Relaxed surfaces of W2Si (P4/nmm)

Miller indices refer to the conventional cell with roughly a = 3.2 Å, c = 8.6 Å. A slab's termination, or an adsorbate's site, needn't be the most stable one. Unless it was free, the lattice is the bulk crystal's, which may come from another functional.

A (001) slab (2 Si and 4 W atoms), relaxed in r2SCAN:
6
Lattice="3.1849 0 0 0 3.1849 0 0 0 22.0257" pbc="T T F"
Si 0.796 0.796 7.459
W 2.389 2.389 8.67
W 0.796 0.796 10.222
W 2.389 2.389 11.803
W 0.796 0.796 13.355
Si 2.389 2.389 14.567

A (001) slab with H2O added as an adsorbate (2 H, 1 O, 8 Si and 16 W atoms), relaxed in r2SCAN with the first 12 atoms held:
27
Lattice="6.3698 0 0 0 6.3698 0 0 0 22.0257" pbc="T T F"
Si 0.796 0.796 6.209
Si 3.981 0.796 6.209
Si 0.796 3.981 6.209
Si 3.981 3.981 6.209
W 2.389 2.389 7.42
W 5.574 2.389 7.42
W 2.389 5.574 7.42
W 5.574 5.574 7.42
W 0.796 0.796 8.972
W 3.981 0.796 8.972
W 0.796 3.981 8.972
W 3.981 3.981 8.972
W 2.389 2.388 10.508
W 5.57 5.57 10.542
W 5.575 2.389 10.599
W 2.389 5.575 10.599
W 0.797 0.797 12.093
W 3.97 0.807 12.106
W 0.807 3.97 12.105
W 3.972 3.972 12.1
Si 2.391 2.391 13.251
Si 5.567 5.567 13.282
Si 5.572 2.394 13.49
Si 2.394 5.571 13.49
O 2.167 2.169 15.216
H 2.301 1.201 15.31
H 1.2 2.309 15.309

A (001) slab with NH3 added as an adsorbate (3 H, 1 N, 8 Si and 16 W atoms), relaxed in r2SCAN with the first 12 atoms held:
28
Lattice="6.3698 0 0 0 6.3698 0 0 0 22.0257" pbc="T T F"
Si 0.796 0.796 6.209
Si 3.981 0.796 6.209
Si 0.796 3.981 6.209
Si 3.981 3.981 6.209
W 2.389 2.389 7.42
W 5.574 2.389 7.42
W 2.389 5.574 7.42
W 5.574 5.574 7.42
W 0.796 0.796 8.972
W 3.981 0.796 8.972
W 0.796 3.981 8.972
W 3.981 3.981 8.972
W 5.574 2.389 10.511
W 2.389 5.575 10.544
W 2.388 2.389 10.597
W 5.574 5.573 10.597
W 0.788 0.804 12.1
W 3.99 0.805 12.099
W 0.788 3.973 12.101
W 3.989 3.973 12.099
Si 5.574 2.39 13.271
Si 2.39 5.575 13.287
Si 2.391 2.386 13.489
Si 5.57 5.576 13.488
N 5.61 2.43 15.23
H 0.174 2.161 15.535
H 5.416 3.387 15.524
H 4.914 1.795 15.609

A (001) slab with NH3 added as an adsorbate (3 H, 1 N, 8 Si and 16 W atoms), relaxed in r2SCAN with the first 12 atoms held:
28
Lattice="6.3698 0 0 0 6.3698 0 0 0 22.0257" pbc="T T F"
Si 0.796 0.796 6.209
Si 3.981 0.796 6.209
Si 0.796 3.981 6.209
Si 3.981 3.981 6.209
W 2.389 2.389 7.42
W 5.574 2.389 7.42
W 2.389 5.574 7.42
W 5.574 5.574 7.42
W 0.796 0.796 8.972
W 3.981 0.796 8.972
W 0.796 3.981 8.972
W 3.981 3.981 8.972
W 2.391 2.388 10.564
W 5.571 2.388 10.564
W 2.39 5.574 10.559
W 5.572 5.574 10.559
W 0.796 0.798 12.095
W 3.981 0.791 12.108
W 0.796 3.985 12.096
W 3.981 3.983 12.102
Si 2.386 2.392 13.334
Si 5.576 2.392 13.334
Si 2.378 5.571 13.323
Si 5.584 5.571 13.323
H 1.605 0.925 16.064
H 6.357 0.925 16.064
N 0.796 0.384 16.35
H 0.796 0.37 17.363
